Relaxed crystal structures

MoC (P63/mmc), relaxed in r2SCAN:
{"group": "P6_3/mmc", "cell": {"a": 3.017, "c": 10.608}, "sites": [["Mo", "4f", "1/3", "2/3", 0.1198], ["C", "2a", 0, 0, 0], ["C", "2d", "1/3", "2/3", 0.75]]}

MoC (P63/mmc), relaxed in r2SCAN:
{"group": "P6_3/mmc", "cell": {"a": 2.936, "c": 10.977}, "sites": [["Mo", "4f", "1/3", "2/3", 0.123], ["C", "2a", 0, 0, 0], ["C", "2b", 0, 0, 0.25]]}

MoC (P63/mmc), relaxed in r2SCAN:
{"group": "P6_3/mmc", "cell": {"a": 2.94, "c": 5.423}, "sites": [["Mo", "2c", "1/3", "2/3", 0.25], ["C", "2a", 0, 0, 0]]}

MoN (P63/mmc), relaxed in r2SCAN:
{"group": "P6_3/mmc", "cell": {"a": 2.847, "c": 5.673}, "sites": [["Mo", "2a", 0, 0, 0], ["N", "2c", "1/3", "2/3", 0.25]]}

MoB (Pnma), relaxed in r2SCAN:
{"group": "Pnma", "cell": {"a": 11.824, "b": 3.085, "c": 4.524}, "sites": [["Mo", "4c", 0.2142, 0.25, 0.5016], ["Mo", "4c", 0.0358, 0.75, 0.2551], ["B", "4c", 0.1405, 0.25, 0.9801], ["B", "4c", 0.1089, 0.75, 0.7724]]}

MoN (P63/mmc), relaxed in r2SCAN:
{"group": "P6_3/mmc", "cell": {"a": 2.902, "c": 11.071}, "sites": [["Mo", "4f", "1/3", "2/3", 0.1259], ["N", "2a", 0, 0, 0], ["N", "2b", 0, 0, 0.25]]}

MoH (F-43m), relaxed in r2SCAN:
{"group": "F-43m", "cell": {"a": 4.226}, "sites": [["Mo", "4a", 0, 0, 0], ["H", "4c", 0.25, 0.25, 0.25]]}

MoN (P-6m2), relaxed in r2SCAN:
{"group": "P-6m2", "cell": {"a": 2.84, "c": 8.574}, "sites": [["Mo", "1a", 0, 0, 0], ["Mo", "2g", 0, 0, 0.3354], ["N", "2h", "1/3", "2/3", 0.1577], ["N", "1f", "2/3", "1/3", 0.5]]}

MoN (P63/mmc), relaxed in r2SCAN:
{"group": "P6_3/mmc", "cell": {"a": 2.857, "c": 17.029}, "sites": [["Mo", "2a", 0, 0, 0], ["Mo", "4e", 0, 0, 0.1664], ["N", "4f", "1/3", "2/3", 0.087], ["N", "2c", "1/3", "2/3", 0.25]]}
